Relaxed crystal structures

Ce3AlN (Pm-3m), relaxed in r2SCAN+rVV10:
{"group": "Pm-3m", "cell": {"a": 4.878}, "sites": [["Ce", "3c", 0, 0.5, 0.5], ["Al", "1a", 0, 0, 0], ["N", "1b", 0.5, 0.5, 0.5]]}

La3BN (P3m1), relaxed in r2SCAN+rVV10:
{"group": "P3m1", "cell": {"a": 3.822, "c": 10.046}, "sites": [["La", "1a", 0, 0, 0], ["La", "1b", "1/3", "2/3", 0.3257], ["La", "1c", "2/3", "1/3", 0.7127], ["B", "1c", "2/3", "1/3", 0.1756], ["N", "1b", "1/3", "2/3", 0.818]]}

La3TlN (Pm-3m), relaxed in r2SCAN:
{"group": "Pm-3m", "cell": {"a": 5.133}, "sites": [["La", "3c", 0, 0.5, 0.5], ["Tl", "1a", 0, 0, 0], ["N", "1b", 0.5, 0.5, 0.5]]}
